Relaxed structures: Pm-3m BaMoO3(110) on P63/mmc Ru(10-10)

4 cells of BaMoO3(110) on 8 of Ru(10-10), with [1-1-1] along [2-42-3]; the film is strained by +3.9% and −3.5% in the plane and +0.2% along its normal. The learned potential PET-MAD placed the film on the substrate, for up to three pairs of terminations. DFT then relaxed up to 6 Å on each side of the interface, with the rest of the substrate held and the rest of the film rigid, and the same atoms of each slab alone.

The interface (20 Ba, 20 Mo, 60 O and 80 Ru atoms), relaxed in r2SCAN+rVV10:
180
Lattice="5.3983 4.2669 0 -10.7966 8.5338 0 0 0 38.4" pbc="T T F"
Ru -2.698 3.196 6.579
Ru 0.001 3.196 6.579
Ru 2.7 3.196 6.579
Ru -8.096 7.463 6.579
Ru -5.397 7.463 6.579
Ru -2.698 7.463 6.579
Ru 0.001 7.463 6.579
Ru -5.397 11.73 6.579
Ru -4.047 5.33 7.241
Ru -1.348 5.33 7.241
Ru 1.352 5.33 7.241
Ru 4.051 5.33 7.241
Ru -9.445 9.597 7.241
Ru -6.746 9.597 7.241
Ru -4.047 9.597 7.241
Ru -1.348 9.597 7.241
Ru -1.35 3.199 8.765
Ru 1.349 3.199 8.765
Ru 4.048 3.199 8.765
Ru -6.749 7.466 8.765
Ru -4.049 7.466 8.765
Ru -1.35 7.466 8.765
Ru 1.349 7.466 8.765
Ru -4.05 11.732 8.765
Ru 0 1.065 9.534
Ru -5.399 5.332 9.534
Ru -2.699 5.332 9.534
Ru 0 5.332 9.534
Ru 2.699 5.332 9.534
Ru -8.098 9.598 9.534
Ru -5.399 9.598 9.534
Ru -2.699 9.598 9.534
Ru -2.7 3.2 11.119
Ru -0.001 3.2 11.119
Ru 2.698 3.2 11.119
Ru -8.098 7.466 11.119
Ru -5.399 7.466 11.119
Ru -2.7 7.466 11.119
Ru -0.001 7.466 11.119
Ru -5.399 11.733 11.119
Ru -1.353 1.069 11.874
Ru -6.745 5.335 11.896
Ru -4.056 5.339 11.902
Ru -1.354 5.335 11.882
Ru 1.348 5.339 11.878
Ru -9.445 9.598 11.86
Ru -6.742 9.593 11.888
Ru -4.051 9.599 11.892
Ru 1.338 3.197 13.444
Ru -1.351 3.202 13.466
Ru -6.742 7.455 13.485
Ru -4.044 7.459 13.481
Ru -1.347 7.475 13.472
Ru 1.335 7.477 13.473
Ru -6.737 11.739 13.452
Ru -4.051 11.729 13.454
Ru 0.008 1.082 14.191
Ru 0.001 5.327 14.221
Ru 2.679 5.325 14.21
Ru -2.698 5.354 14.248
Ru -8.105 9.59 14.19
Ru -5.384 9.588 14.234
Ru -2.712 9.6 14.168
Ru -5.393 5.347 14.266
Ru 2.699 3.146 15.726
Ru -0.03 3.179 15.737
Ru -8.059 7.454 15.719
Ru -2.74 7.498 15.725
Ru 0.03 7.482 15.723
Ru -5.431 11.779 15.717
Ru -2.706 3.231 15.75
Ru -5.371 7.463 15.895
Ru 1.412 5.21 16.448
Ru 3.98 5.311 16.398
Ru -6.744 9.639 16.394
Ru 1.372 1.091 16.475
Ru -1.346 5.376 16.478
Ru -4.002 5.255 16.619
Ru -1.373 9.515 16.596
Ru -4.107 9.802 16.639
O -5.548 7.453 17.965
O 2.676 5.456 18.065
O -1.339 6.403 18.137
O -9.54 8.476 18.09
Mo -4.568 11.03 18.73
O -3.93 5.309 18.783
Mo -6.057 5.823 18.753
Mo 2.291 3.733 18.936
Mo -1.622 4.766 19.044
O -6.555 11.638 18.994
O 0.228 4.23 19.14
Ba 0.924 7.016 19.127
Ba -3.238 7.883 19.127
O -7.919 6.394 19.22
Ba -7.277 8.973 19.243
Ba -0.401 1.54 19.277
O -0.841 8.721 20.347
O -4.883 9.798 20.331
O 1.918 2.354 20.426
O -2.143 3.393 20.413
O 2.584 4.96 20.613
O -1.533 6.001 20.645
O -5.54 7.156 20.68
O -9.596 8.237 20.745
Mo -2.49 2.153 21.921
Ba 0.239 4.302 21.921
Ba -3.879 5.363 21.853
Ba -7.886 6.423 21.87
O 0.888 6.963 21.923
Mo -1.15 7.5 21.903
O -3.162 8.034 21.933
Mo -5.167 8.567 21.913
Ba -6.5 11.753 21.852
O -0.442 1.647 21.986
O -7.193 9.114 21.977
Mo -9.214 9.646 21.951
O 1.924 2.473 23.343
O -2.15 3.519 23.323
O -0.79 8.858 23.311
O -4.822 9.946 23.316
O 2.582 5.125 23.383
O -1.467 6.2 23.376
O -5.493 7.282 23.397
O -9.546 8.364 23.426
Ba -0.453 1.639 24.769
Mo 2.247 3.772 24.769
O 0.222 4.305 24.769
Mo -1.802 4.839 24.769
O -3.827 5.372 24.769
Mo -5.851 5.905 24.769
O -7.875 6.439 24.769
Ba 0.897 6.972 24.769
Ba -3.152 8.039 24.769
Ba -7.201 9.106 24.769
Mo -4.501 11.239 24.769
O -6.526 11.773 24.769
O 1.909 2.439 26.197
O -2.14 3.505 26.197
O 2.584 5.105 26.197
O -1.465 6.172 26.197
O -5.514 7.239 26.197
O -9.562 8.306 26.197
O -0.79 8.839 26.197
O -4.839 9.906 26.197
Mo -2.481 2.174 27.629
Ba 0.213 4.285 27.611
Ba -3.836 5.352 27.611
Ba -7.884 6.419 27.611
Mo -1.131 7.508 27.629
Mo -5.18 8.575 27.629
Mo -9.229 9.641 27.629
Ba -6.535 11.752 27.611
O -0.452 1.639 27.653
O 0.898 6.973 27.653
O -3.151 8.04 27.653
O -7.199 9.107 27.653
O 2.562 5.022 28.938
O -1.487 6.089 28.938
O -5.535 7.156 28.938
O -9.584 8.223 28.938
O 1.897 2.378 29.13
O -2.152 3.444 29.13
O -0.802 8.778 29.13
O -4.851 9.845 29.13
O 0.216 4.325 30.431
O -3.833 5.392 30.431
O -7.881 6.458 30.431
O -6.532 11.792 30.431
Mo 2.305 3.916 30.476
Mo -1.743 4.983 30.476
Mo -5.792 6.05 30.476
Mo -4.442 11.383 30.476
Ba -0.426 1.68 30.565
Ba 0.923 7.014 30.565
Ba -3.125 8.081 30.565
Ba -7.174 9.147 30.565
O 2.575 5.068 31.796
O -1.474 6.135 31.796
O -5.522 7.202 31.796
O -9.571 8.268 31.796

The strained slab of Pm-3m BaMoO3(110) alone (20 Ba, 20 Mo and 60 O atoms), relaxed in r2SCAN+rVV10:
100
Lattice="5.3983 4.2669 0 -10.7966 8.5338 0 0 0 28" pbc="T T F"
O 2.546 5.171 7.036
O -1.503 6.238 7.036
O -5.551 7.304 7.036
O -9.6 8.371 7.036
Ba -0.407 1.707 8.161
Ba 0.942 7.041 8.161
Ba -3.108 8.107 8.161
Ba -7.155 9.174 8.161
Mo 2.363 3.93 8.31
O 0.161 4.368 8.304
Mo -1.686 4.997 8.31
O -3.888 5.435 8.304
Mo -5.735 6.063 8.31
O -7.936 6.501 8.303
Mo -4.384 11.397 8.31
O -6.587 11.835 8.303
O 1.882 2.427 9.625
O -2.167 3.494 9.625
O -0.818 8.827 9.625
O -4.865 9.894 9.625
O 2.471 5.054 9.878
O -1.578 6.121 9.878
O -5.626 7.188 9.878
O -9.675 8.255 9.878
O -0.493 1.707 11.103
Mo -2.518 2.243 11.125
O 0.856 7.041 11.103
Mo -1.168 7.577 11.125
O -3.192 8.107 11.103
Mo -5.217 8.643 11.125
O -7.241 9.174 11.103
Mo -9.266 9.71 11.125
Ba 0.185 4.358 11.169
Ba -3.864 5.424 11.169
Ba -7.912 6.491 11.169
Ba -6.563 11.825 11.169
O 1.874 2.521 12.542
O -2.175 3.587 12.542
O -0.826 8.921 12.542
O -4.874 9.988 12.542
O 2.557 5.193 12.61
O -1.492 6.26 12.61
O -5.541 7.326 12.61
O -9.59 8.393 12.61
Ba -0.488 1.697 13.995
Mo 2.211 3.83 13.995
O 0.187 4.364 13.995
Mo -1.838 4.897 13.995
O -3.862 5.431 13.995
Mo -5.886 5.964 13.995
O -7.911 6.497 13.995
Ba 0.862 7.031 13.995
Ba -3.187 8.097 13.995
Ba -7.236 9.164 13.995
Mo -4.537 11.297 13.995
O -6.561 11.831 13.995
O 1.874 2.497 15.424
O -2.175 3.564 15.424
O 2.549 5.164 15.424
O -1.5 6.231 15.424
O -5.549 7.297 15.424
O -9.598 8.364 15.424
O -0.825 8.897 15.424
O -4.874 9.964 15.424
Ba 0.178 4.343 16.837
Ba -3.871 5.41 16.837
Ba -7.92 6.477 16.837
Ba -6.57 11.811 16.837
O -0.487 1.698 16.88
Mo -2.516 2.232 16.855
O 0.863 7.031 16.88
Mo -1.167 7.566 16.855
O -3.186 8.098 16.88
Mo -5.216 8.633 16.855
O -7.235 9.165 16.88
Mo -9.264 9.7 16.855
O 2.527 5.081 18.164
O -1.522 6.148 18.164
O -5.571 7.214 18.164
O -9.62 8.281 18.164
O 1.861 2.436 18.356
O -2.187 3.503 18.356
O -0.838 8.836 18.356
O -4.887 9.903 18.356
Mo 2.27 3.974 19.703
O 0.181 4.383 19.657
Mo -1.779 5.041 19.703
O -3.868 5.45 19.657
Mo -5.827 6.108 19.703
O -7.917 6.517 19.657
Mo -4.478 11.442 19.703
O -6.567 11.85 19.657
Ba -0.462 1.739 19.791
Ba 0.888 7.072 19.791
Ba -3.161 8.139 19.791
Ba -7.21 9.206 19.791
O 2.54 5.127 21.022
O -1.509 6.193 21.022
O -5.558 7.26 21.022
O -9.606 8.327 21.022
